Relaxed structures: I4/mmm Pt2Si(112) on P-4m2 AlInP2(112) [zincblende (110)]

2 cells of Pt2Si(112) on 1 of AlInP2(112), with [1-10] along [1-10]; the film is strained by +1.6% and −1.6% in the plane and +0.2% along its normal. The learned potential PET-MAD placed the film on the substrate, for up to three pairs of terminations. DFT then relaxed up to 6 Å on each side of the interface, with the rest of the substrate held and the rest of the film rigid, and the same atoms of each slab alone.

The strained slab of I4/mmm Pt2Si(112) alone (24 Pt and 12 Si atoms), relaxed in r2SCAN+rVV10:
36
Lattice="5.6563 0 0 0 8.0216 0 0 0 24" pbc="T T F"
Si 1.712 3.933 6.919
Si 1.712 7.944 6.919
Pt 0.364 1.928 7.063
Pt 3.059 1.928 7.063
Pt 0.364 5.939 7.063
Pt 3.059 5.939 7.063
Si 4.54 1.928 8.949
Si 4.54 5.939 8.949
Pt 0.291 3.934 9.007
Pt 3.132 3.934 9.007
Pt 0.291 7.944 9.007
Pt 3.132 7.944 9.007
Pt 0.292 1.929 10.998
Pt 3.13 1.929 10.998
Si 1.711 3.934 10.979
Pt 0.292 5.939 10.998
Pt 3.13 5.94 10.998
Si 1.711 7.945 10.98
Si 4.539 1.927 13.01
Pt 0.301 3.935 13.001
Pt 3.121 3.936 13.002
Si 4.539 5.938 13.01
Pt 0.301 7.946 13.001
Pt 3.121 7.946 13.002
Pt 0.301 1.948 14.99
Pt 3.12 1.947 14.99
Pt 0.301 5.959 14.99
Pt 3.12 5.958 14.99
Si 1.712 3.95 15.077
Si 1.712 7.961 15.077
Pt 0.263 3.961 16.959
Pt 3.171 3.959 16.959
Pt 0.263 7.972 16.959
Pt 3.171 7.97 16.959
Si 4.543 1.956 17.068
Si 4.543 5.967 17.068
